Relaxed structures: YSi on ZnS(001)

The contact is strained to fit the semiconductor's face, in one or more orientations, and the learned potential PET-MAD chose the terminations. DFT then relaxed each cell, with the semiconductor's middle held.

A periodic cell with two interfaces (S57Si24Y33Zn48), relaxed in r2SCAN:
162
Lattice="7.6198 0 0 0 11.4297 0 -2.0235 5.4226 38.3411" pbc="T T T"
S 0 1.905 0.673
S 3.81 1.905 0.673
S 0 5.715 0.673
S 3.81 5.715 0.673
S 0 9.525 0.673
S 3.81 9.525 0.673
Zn 1.905 1.905 2.021
Zn 5.715 1.905 2.021
Zn 1.905 5.715 2.021
Zn 5.715 5.715 2.021
Zn 1.905 9.525 2.021
Zn 5.715 9.525 2.021
S 1.905 3.81 3.368
S 5.715 3.81 3.368
S 1.905 7.62 3.368
S 5.715 7.62 3.368
S 1.905 11.43 3.368
S 5.715 11.43 3.368
Zn 0 3.81 4.715
Zn 3.81 3.81 4.715
Zn 0 7.62 4.715
Zn 3.81 7.62 4.715
Zn 0 11.43 4.715
Zn 3.81 11.43 4.715
S -0.001 5.73 5.999
S 3.809 5.73 5.999
S -0.001 1.899 6.068
S 3.809 1.899 6.068
S -0.001 9.511 6.105
S 3.809 9.511 6.105
Zn 1.904 5.785 7.306
Zn 5.714 5.785 7.306
Zn 1.904 1.867 7.438
Zn 5.714 1.867 7.438
Zn 1.904 9.502 7.503
Zn 5.714 9.502 7.504
S 1.903 3.907 8.612
S 5.713 3.907 8.612
S 1.902 7.519 8.819
S 5.712 7.519 8.819
S 1.903 11.425 8.82
S 5.713 11.425 8.82
Zn -0.002 3.969 9.909
Zn 3.808 3.969 9.91
Zn -0.003 7.396 10.203
Zn 3.807 7.396 10.204
Zn -0.002 11.452 10.218
Zn 3.808 11.452 10.218
S -0.003 2.159 11.226
S 3.808 2.159 11.227
S -0.004 9.364 11.379
S 3.807 9.364 11.379
S -0.004 5.496 11.8
S 3.806 5.496 11.8
Y 1.902 3.235 12.9
Y 5.713 3.235 12.901
S 1.901 11.875 13.018
S 5.712 11.875 13.02
Y 1.901 9.313 13.306
Y 5.711 9.312 13.308
Y -0.004 6.293 14.418
Y 3.806 6.293 14.419
Y -0.003 12.034 14.811
Y 3.806 12.034 14.81
Si -0.003 3.524 15.397
Si 3.807 3.523 15.397
Si -0.003 9.219 15.573
Si 3.804 9.22 15.573
Si 1.9 7.741 16.154
Si 5.711 7.744 16.152
Si 1.902 13.587 16.318
Si 5.712 13.584 16.319
Y 1.903 5.004 17.262
Y 5.713 5.004 17.259
Y 1.899 10.683 17.413
Y 5.71 10.682 17.411
Y -0.006 7.915 18.431
Y 3.807 7.916 18.431
Y -0.004 13.661 18.492
Y 3.808 13.662 18.493
Si -0.004 5.176 19.564
Si 3.813 5.175 19.562
Si -0.008 10.865 19.611
Si 3.804 10.868 19.609
Si 1.901 3.698 20.198
Si 5.717 3.698 20.194
Si 1.897 9.374 20.22
Si 5.709 9.37 20.226
Y 1.896 12.322 21.288
Y 5.705 12.327 21.289
Y 1.912 6.618 21.367
Y 5.717 6.624 21.387
Y 0.006 3.869 22.428
Y 3.808 3.868 22.408
Y 0.002 9.525 22.506
Y 3.791 9.532 22.505
Si -0.013 12.473 23.446
Si 3.792 12.47 23.454
Si 0.041 6.762 23.695
Si 3.793 6.809 23.694
Si 1.889 11.025 24.177
Si 5.695 11.016 24.168
Si 1.95 5.278 24.289
Si 5.71 5.304 24.283
Y 5.685 13.942 25.005
Y 1.896 13.954 25.043
Y 5.714 8.249 25.28
Y 1.886 8.258 25.414
Y -0.025 11.242 26.313
Y 3.784 11.305 26.312
Y 0.03 5.206 26.514
Y 3.915 5.308 26.647
S 0.003 13.823 26.923
S 3.708 13.969 27.014
S 1.713 6.938 27.925
S 5.356 7.608 27.861
S 1.856 10.606 28.193
S 5.669 10.891 28.332
S 5.996 4.685 28.579
Y 5.649 13.552 28.717
Zn -0.321 7.236 29.346
Zn 3.614 7.284 29.439
Zn 2.759 15.008 29.531
Zn 3.647 10.963 29.642
Zn 0.454 15.353 29.613
Zn 0.054 11.014 29.657
S 3.709 13.022 30.813
S 3.7 5.422 30.883
S -0.127 9.117 30.898
S -0.14 13.054 30.85
S 3.672 9.103 30.954
S -0.064 5.641 31.111
Zn 5.577 5.432 32.251
Zn 1.88 5.468 32.294
Zn 1.754 9.192 32.276
Zn 5.608 9.204 32.27
Zn 5.6 13.036 32.297
Zn 1.783 13.054 32.28
S 1.786 7.328 33.627
S 5.596 7.328 33.627
S 1.786 11.137 33.627
S 5.596 11.137 33.627
S 1.786 14.947 33.627
S 5.596 14.947 33.627
Zn -0.119 7.328 34.974
Zn 3.691 7.328 34.974
Zn -0.119 11.137 34.974
Zn 3.691 11.137 34.974
Zn -0.119 14.947 34.974
Zn 3.691 14.947 34.974
S -0.119 5.423 36.321
S 3.691 5.423 36.321
S -0.119 9.232 36.321
S 3.691 9.232 36.321
S -0.119 13.042 36.321
S 3.691 13.042 36.321
Zn 1.786 5.423 37.668
Zn 5.596 5.423 37.668
Zn 1.786 9.232 37.668
Zn 5.596 9.232 37.668
Zn 1.786 13.042 37.668
Zn 5.596 13.042 37.668

A periodic cell with two interfaces (S57Si24Y33Zn48), relaxed in r2SCAN:
162
Lattice="3.8099 3.8099 0 -11.4297 11.4297 0 4.3783 -2.4197 38.269" pbc="T T T"
S 0 1.905 0.673
S -3.81 5.715 0.673
S 0 5.715 0.673
S -7.62 9.525 0.673
S -3.81 9.525 0.673
S -7.62 13.335 0.673
Zn 1.905 1.905 2.021
Zn -1.905 5.715 2.021
Zn 1.905 5.715 2.021
Zn -5.715 9.525 2.021
Zn -1.905 9.525 2.021
Zn -5.715 13.335 2.021
S -1.905 3.81 3.368
S 1.905 3.81 3.368
S -5.715 7.62 3.368
S -1.905 7.62 3.368
S -9.525 11.43 3.368
S -5.715 11.43 3.368
Zn 0 3.81 4.715
Zn 3.81 3.81 4.715
Zn -3.81 7.62 4.715
Zn 0 7.62 4.715
Zn -7.62 11.43 4.715
Zn -3.81 11.43 4.715
S -3.71 5.726 6.039
S 0.078 5.695 6.049
S -7.656 9.539 6.035
S -0.026 1.895 6.096
S -3.772 9.531 6.063
S -7.755 13.332 6.059
Zn -5.727 9.562 7.35
Zn -5.816 13.41 7.292
Zn -1.795 5.61 7.412
Zn -1.796 9.571 7.365
Zn 1.916 5.665 7.53
Zn 1.799 1.915 7.554
S -1.633 7.596 8.619
S -5.784 11.523 8.611
S -5.722 7.686 8.717
S -1.79 3.795 8.877
S 1.785 3.797 8.922
S -9.725 11.311 8.851
Zn -3.676 8.215 9.772
Zn -7.663 11.378 9.93
Zn 0.155 7.838 10.174
Zn 3.603 3.497 10.337
Zn -0.096 3.905 10.709
Zn -1.961 9.587 10.695
Y -4.09 11.496 10.752
S -3.6 6.373 11.281
S -6.161 9.768 11.352
S 3.038 1.477 11.466
S 3.211 4.569 12.482
S 0.123 7.181 12.471
S -5.346 13.01 12.689
S -2.847 10.268 12.883
Y 1.235 2.599 13.216
Y -1.77 5.345 13.171
Y -4.68 8.27 13.328
Y -7.373 11.17 13.363
Y 4.544 3.084 14.448
Y 1.686 5.909 14.37
Y -1.203 8.744 14.46
Y -4.118 11.698 14.725
Si -0.195 4.077 15.42
Si -3.056 6.902 15.432
Si 2.653 1.253 15.506
Si -5.929 9.777 15.567
Si 0.231 1.672 16.074
Si -2.615 4.462 16.053
Si -5.46 7.323 16.164
Si -8.385 10.28 16.198
Y -0.685 6.417 17.238
Y 2.156 3.617 17.257
Y -3.525 9.261 17.299
Y -6.43 12.193 17.329
Y 1.711 0.349 18.344
Y -1.111 3.165 18.306
Y -3.939 5.978 18.314
Y -6.832 8.874 18.35
Si 3.669 2.285 19.512
Si 0.835 5.117 19.505
Si -2.001 7.944 19.492
Si -4.872 10.824 19.493
Si 1.226 2.685 20.088
Si -1.597 5.506 20.078
Si -4.462 8.35 20.059
Si -7.349 11.237 20.075
Y -2.507 10.3 21.219
Y -5.401 13.191 21.222
Y 3.178 4.629 21.281
Y 0.345 7.464 21.274
Y -5.803 9.881 22.234
Y 2.75 1.322 22.306
Y -2.937 7.041 22.291
Y -0.089 4.204 22.359
Si -3.868 11.813 23.374
Si 4.701 3.261 23.472
Si 1.859 6.15 23.525
Si -1.001 8.996 23.48
Si -3.434 9.431 24.047
Si -6.264 12.235 24.012
Si 2.276 3.666 24.1
Si -0.615 6.583 24.127
Y 3.315 -1.087 25.034
Y -5.303 7.589 25.032
Y -2.508 4.777 25.207
Y 0.455 1.764 25.268
Y 3.804 2.156 26.275
Y 0.919 5.221 26.256
Y -4.806 10.906 26.272
Y -1.928 8.218 26.397
S -6.692 8.943 26.85
S 1.88 0.105 27.032
S -0.999 3.364 27.002
S -3.867 6.465 27.127
S 2.218 3.551 27.787
S -0.145 6.936 28.141
S 4.889 0.471 28.196
S -3.3 9.804 28.286
Zn 2.899 -0.37 29.144
Zn -5.233 7.033 29.13
Zn -1.803 3.322 29.189
Zn -4.964 10.904 29.574
Zn 2.404 3.314 29.927
Zn -1.317 7.083 29.997
S 6.445 1.535 30.773
S -5.192 8.88 30.764
S 2.507 1.304 30.89
S -1.441 5.023 30.872
S 2.438 5.371 30.862
S -1.351 9.104 30.933
Zn 0.573 1.39 32.219
Zn 4.511 1.393 32.153
Zn 0.535 5.19 32.214
Zn -7.008 9.01 32.208
Zn -3.325 9.013 32.181
Zn -3.294 5.199 32.272
S 4.378 -0.515 33.554
S 0.568 3.295 33.554
S 4.378 3.295 33.554
S -3.242 7.105 33.554
S 0.568 7.105 33.554
S -3.242 10.915 33.554
Zn 2.473 -0.515 34.901
Zn -1.337 3.295 34.901
Zn 2.473 3.295 34.901
Zn -5.146 7.105 34.901
Zn -1.337 7.105 34.901
Zn -5.146 10.915 34.901
S 2.473 1.39 36.248
S 6.283 1.39 36.248
S -1.337 5.2 36.248
S 2.473 5.2 36.248
S -5.146 9.01 36.248
S -1.337 9.01 36.248
Zn 0.568 1.39 37.595
Zn 4.378 1.39 37.595
Zn -3.242 5.2 37.595
Zn 0.568 5.2 37.595
Zn -7.051 9.01 37.595
Zn -3.242 9.01 37.595

A periodic cell with two interfaces (S29Si11Y14Zn23), relaxed in r2SCAN:
77
Lattice="3.8099 3.8099 0 -7.6198 3.8099 0 -2.509 0.7552 38.6648" pbc="T T T"
S -3.81 1.905 0.673
S 0 1.905 0.673
S -3.81 5.715 0.673
Zn -1.905 1.905 2.021
Zn -5.715 5.715 2.021
Zn -1.905 5.715 2.021
S -5.715 3.81 3.367
S -1.905 3.81 3.367
S 1.905 3.81 3.367
Zn -7.62 3.81 4.715
Zn -3.81 3.81 4.715
Zn 0 3.81 4.715
S -3.821 1.906 6.038
S -0.009 1.903 6.043
S -3.798 5.715 6.042
Zn -1.926 1.893 7.406
Zn -5.708 5.72 7.394
Zn -1.9 5.72 7.431
S -5.715 3.832 8.731
S -1.894 3.793 8.735
S 1.876 3.801 8.731
Zn -0.007 3.672 10.134
Zn -7.642 3.876 10.09
Zn -3.799 3.879 10.085
S -3.79 1.863 11.36
S -3.843 5.794 11.371
S -0.025 1.85 11.57
Y -1.959 5.964 13.12
Y -1.949 1.823 13.376
S -3.655 3.858 13.94
S -0.407 3.997 14.448
Si -3.986 7.357 15.63
Y 0.913 2.463 16.212
Y -2.803 4.229 16.362
Si -1.772 1.338 16.668
Si -5.663 3.248 16.654
Si -1.152 2.717 18.498
Si -5.057 4.628 18.518
Y -0.164 5.453 18.544
Y -4.036 7.362 18.605
Y -2.847 4.279 20.433
Si -5.619 3.23 20.472
Y -6.664 6.201 20.514
Si -1.84 1.288 20.559
Y -0.273 5.469 22.429
Y -3.93 7.276 22.439
Si -1.213 2.746 22.463
Si -5.006 4.591 22.5
Si -1.898 1.161 24.12
Si -5.583 3.278 24.431
Y -6.677 6.082 24.521
Y -2.743 4.152 24.845
S -1.317 2.134 26.031
Y -7.28 3.676 27.101
S -5.798 6.074 27.137
S -2.022 5.267 27.345
Y -0.164 3.668 28.384
S -8.832 5.012 29.012
S -4.387 4.922 31.122
S -0.56 4.097 31.158
Zn -8.339 5.624 31.204
Zn -4.268 7.099 31.51
Zn -2.554 4.542 32.525
Zn -6.194 4.586 32.558
Zn 1.26 4.559 32.611
S -2.509 2.66 33.95
S -6.319 6.47 33.95
S -2.509 6.47 33.95
Zn -4.414 2.66 35.297
Zn -0.604 2.66 35.297
Zn -4.414 6.47 35.297
S -8.224 4.565 36.644
S -4.414 4.565 36.644
S -0.604 4.565 36.644
Zn -6.319 4.565 37.991
Zn -2.509 4.565 37.991
Zn 1.301 4.565 37.991
